Relaxed structures: P6322 BaAl2O4(0001) on P63mc AlN(10-10)

2 cells of BaAl2O4(0001) on 3 of AlN(10-10), with [11-20] along [0001]; the film is strained by +3.6% and −4.1% in the plane and +0.2% along its normal. The learned potential PET-MAD placed the film on the substrate, for up to three pairs of terminations. DFT then relaxed up to 6 Å on each side of the interface, with the rest of the substrate held and the rest of the film rigid, and the same atoms of each slab alone.

The strained slab of P6322 BaAl2O4(0001) alone (20 Al, 10 Ba and 40 O atoms), relaxed in r2SCAN+rVV10:
70
Lattice="0 4.9718 0 -9.3047 0 0 0 0 33.6" pbc="T T F"
O -6.489 0.593 6.624
O -1.837 3.079 6.625
Al -1.668 1.412 6.74
Al -6.32 3.898 6.739
O -3.091 0.58 7.092
O -0.165 0.765 7.128
O -7.743 3.066 7.092
O -4.817 3.251 7.128
Al -7.849 1.355 7.371
Al -3.197 3.841 7.371
O -7.671 1.147 9.104
Ba -4.753 1.289 9.131
O -3.019 3.633 9.105
Ba -0.101 3.775 9.131
Al -7.726 1.192 10.847
Al -3.074 3.678 10.847
O -9.264 1.892 11.338
O -6.258 2.007 11.334
O -2.962 2.009 11.338
O -4.612 4.378 11.338
O -7.614 4.495 11.338
O -1.606 4.493 11.334
Al -1.495 1.19 11.818
Al -6.148 3.676 11.818
Ba -4.545 1.206 13.558
O -1.465 1.2 13.558
Ba -9.198 3.692 13.558
O -6.117 3.686 13.558
Al -1.497 1.217 15.298
Al -6.149 3.703 15.298
O -6.26 0.402 15.776
O -2.964 0.405 15.787
O -9.264 0.519 15.777
O -7.617 2.89 15.787
O -1.608 2.888 15.776
O -4.611 3.005 15.777
Al -7.727 1.218 16.26
Al -3.075 3.704 16.26
O -7.765 1.2 18
Ba -4.674 1.204 17.999
O -3.113 3.686 18
Ba -0.022 3.69 17.999
Al -7.728 1.191 19.74
Al -3.076 3.677 19.74
O -9.264 1.892 20.222
O -6.258 2.007 20.218
O -2.962 2.009 20.222
O -4.612 4.378 20.222
O -7.614 4.495 20.222
O -1.606 4.493 20.218
Al -1.495 1.19 20.702
Al -6.148 3.676 20.702
Ba -4.478 1.206 22.436
O -1.516 1.234 22.442
Ba -9.13 3.692 22.436
O -6.168 3.72 22.442
Al -1.404 1.24 24.181
Al -6.056 3.726 24.181
O -9.123 0.542 24.493
O -4.471 3.028 24.493
O -6.149 0.418 24.718
O -1.497 2.904 24.718
O -2.826 0.414 24.78
O -7.478 2.9 24.78
Al -7.651 1.206 25.236
Al -2.998 3.692 25.236
Ba -4.498 1.221 26.721
Ba -9.151 3.707 26.721
O -7.929 1.096 26.945
O -3.277 3.582 26.945

The interface (62 Al, 10 Ba, 42 N and 40 O atoms), relaxed in r2SCAN+rVV10:
154
Lattice="0 4.9718 0 -9.3047 0 0 0 0 53.76" pbc="T T F"
N -6.205 3.088 7.336
N -3.103 3.088 7.336
N -0.002 3.088 7.336
Al -6.206 4.838 7.532
Al -3.104 4.838 7.532
Al -0.003 4.838 7.532
Al -7.755 2.504 8.102
Al -4.653 2.504 8.102
Al -1.552 2.504 8.102
N -7.756 0.605 8.165
N -4.655 0.605 8.165
N -1.553 0.605 8.165
N -7.755 3.065 9.975
N -4.654 3.065 9.975
N -1.552 3.065 9.975
Al -7.755 4.949 10.011
Al -4.654 4.949 10.011
Al -1.552 4.949 10.011
N -6.205 0.586 10.862
N -3.103 0.586 10.862
N -0.002 0.586 10.862
Al -6.204 2.49 10.858
Al -3.103 2.49 10.858
Al -0.001 2.49 10.858
N -6.203 3.066 12.656
N -3.102 3.066 12.656
N 0 3.066 12.656
Al -6.203 4.963 12.656
Al -3.102 4.963 12.656
Al 0 4.963 12.656
N -7.754 0.58 13.552
N -4.652 0.58 13.552
N -1.551 0.58 13.552
Al -7.754 2.478 13.552
Al -4.652 2.478 13.552
Al -1.551 2.478 13.552
N -7.754 3.066 15.342
N -4.652 3.066 15.342
N -1.551 3.066 15.342
Al -7.754 4.963 15.342
Al -4.652 4.963 15.342
Al -1.551 4.963 15.342
N -6.203 0.58 16.238
N -3.102 0.58 16.238
N 0 0.58 16.238
Al -6.203 2.478 16.238
Al -3.102 2.478 16.238
Al 0 2.478 16.238
N -6.203 3.066 18.028
N -3.102 3.066 18.028
N 0 3.066 18.028
Al -6.203 4.963 18.028
Al -3.102 4.963 18.028
Al 0 4.963 18.028
N -7.754 0.58 18.924
N -4.652 0.58 18.924
N -1.551 0.58 18.924
Al -7.754 2.478 18.924
Al -4.652 2.478 18.924
Al -1.551 2.478 18.924
Al -4.659 0.002 20.712
N -7.715 3.07 20.718
N -4.689 3.077 20.724
N -1.559 3.058 20.731
Al -7.737 4.968 20.72
Al -1.558 4.968 20.721
Al -9.254 2.459 21.543
N -9.302 0.574 21.573
N -6.188 0.585 21.601
N -3.114 0.586 21.601
Al -3.161 2.476 21.572
Al -6.204 2.478 21.707
Al -6.16 0.019 23.406
Al -3.16 0.023 23.444
N -9.259 3.055 23.354
N -3.14 3.097 23.397
Al -9.274 4.938 23.4
N -6.228 3.069 23.573
Al -1.539 2.346 23.752
N -7.737 0.504 24.178
N -1.543 0.61 24.181
N -4.654 0.647 24.334
Al -7.84 2.298 24.373
Al -4.642 2.498 24.442
O -8.14 2.359 26.177
O -4.347 3.129 26.171
Ba -6.723 4.639 26.441
Ba -2.348 1.307 26.57
Al -3.969 3.852 27.757
Al -8.469 2 27.89
O -4.349 0.591 27.982
O -2.226 3.731 28.038
O -0.584 1.057 28.446
O -7.092 1.173 28.582
O -8.568 3.581 28.571
O -5.033 3.201 28.947
Al -0.784 4.323 28.892
Al -5.444 1.527 28.965
O -1.053 4.114 30.625
O -5.343 1.23 30.674
Ba -2.49 1.586 30.746
Ba -7.026 4.04 30.658
Al -5.497 1.486 32.386
Al -0.845 3.971 32.386
O -7.033 2.187 32.868
O -4.027 2.301 32.864
O -0.731 2.303 32.867
O -2.381 4.672 32.868
O -8.68 4.787 32.864
O -5.383 4.789 32.867
Al -8.569 1.484 33.348
Al -3.917 3.97 33.348
O -8.538 1.494 35.088
Ba -2.314 1.5 35.088
Ba -6.967 3.986 35.088
O -3.886 3.98 35.088
Al -8.571 1.512 36.828
Al -3.918 3.998 36.828
O -4.029 0.696 37.306
O -0.733 0.699 37.317
O -7.032 0.813 37.307
O -8.681 3.182 37.306
O -5.386 3.185 37.317
O -2.38 3.299 37.307
Al -5.496 1.512 37.789
Al -0.844 3.998 37.789
O -5.534 1.494 39.53
Ba -2.443 1.498 39.529
Ba -7.096 3.984 39.529
O -0.882 3.98 39.53
Al -5.497 1.486 41.27
Al -0.845 3.971 41.27
O -4.027 2.301 41.747
O -8.68 4.787 41.747
O -7.033 2.187 41.752
O -0.731 2.303 41.751
O -2.381 4.672 41.752
O -5.383 4.789 41.751
Al -8.569 1.484 42.232
Al -3.917 3.97 42.232
O -8.619 1.447 43.975
Ba -2.235 1.589 43.97
O -3.967 3.933 43.975
Ba -6.887 4.075 43.97
Al -8.447 1.651 45.707
Al -3.795 4.137 45.707
O -3.905 0.87 46.001
O -6.832 1.058 45.966
O -8.558 3.356 46.001
O -2.18 3.544 45.966
O -0.51 0.887 46.44
Al -5.329 1.702 46.36
O -5.163 3.373 46.44
Al -0.676 4.188 46.36

The strained slab of P6322 BaAl2O4(0001) alone (20 Al, 10 Ba and 40 O atoms), relaxed in r2SCAN+rVV10:
70
Lattice="0 4.9718 0 -9.3047 0 0 0 0 33.6" pbc="T T F"
O -8.359 1.398 6.656
O -3.755 3.86 6.659
Ba -2.493 1.541 6.893
Ba -7.122 4.019 6.893
Al -8.639 1.515 8.365
Al -3.996 3.998 8.372
O -4.162 0.729 8.8
O -8.811 3.213 8.807
O -0.841 0.733 8.882
O -5.496 3.222 8.909
O -7.166 0.847 9.102
O -2.511 3.336 9.091
Al -5.582 1.547 9.418
Al -0.927 4.036 9.412
O -5.467 1.521 11.155
Ba -2.504 1.508 11.168
Ba -7.157 3.994 11.166
O -0.823 4.02 11.152
Al -5.488 1.49 12.896
Al -0.836 3.976 12.896
O -7.024 2.191 13.378
O -4.018 2.306 13.374
O -0.722 2.308 13.378
O -2.372 4.677 13.378
O -8.671 4.792 13.374
O -5.374 4.794 13.378
Al -8.56 1.489 13.858
Al -3.908 3.975 13.858
O -8.529 1.499 15.598
Ba -2.306 1.504 15.598
Ba -6.958 3.99 15.598
O -3.877 3.985 15.598
Al -8.562 1.516 17.338
Al -3.909 4.002 17.338
O -4.02 0.7 17.816
O -0.725 0.703 17.827
O -7.024 0.818 17.817
O -8.672 3.186 17.816
O -5.377 3.189 17.827
O -2.371 3.304 17.817
Al -5.487 1.517 18.3
Al -0.835 4.003 18.3
O -5.525 1.499 20.04
Ba -2.434 1.503 20.039
Ba -7.087 3.989 20.039
O -0.873 3.985 20.04
Al -5.488 1.49 21.78
Al -0.836 3.976 21.78
O -7.024 2.191 22.262
O -4.018 2.306 22.258
O -0.722 2.308 22.262
O -2.372 4.677 22.262
O -8.671 4.792 22.258
O -5.374 4.794 22.262
Al -8.56 1.489 22.742
Al -3.908 3.975 22.742
O -8.61 1.451 24.485
Ba -2.226 1.594 24.48
O -3.958 3.937 24.485
Ba -6.878 4.08 24.48
Al -8.438 1.655 26.218
Al -3.786 4.141 26.218
O -3.896 0.875 26.511
O -6.823 1.062 26.476
O -8.549 3.36 26.511
O -2.171 3.548 26.476
Al -5.32 1.706 26.87
Al -0.667 4.192 26.87
O -0.502 0.892 26.951
O -5.154 3.378 26.951
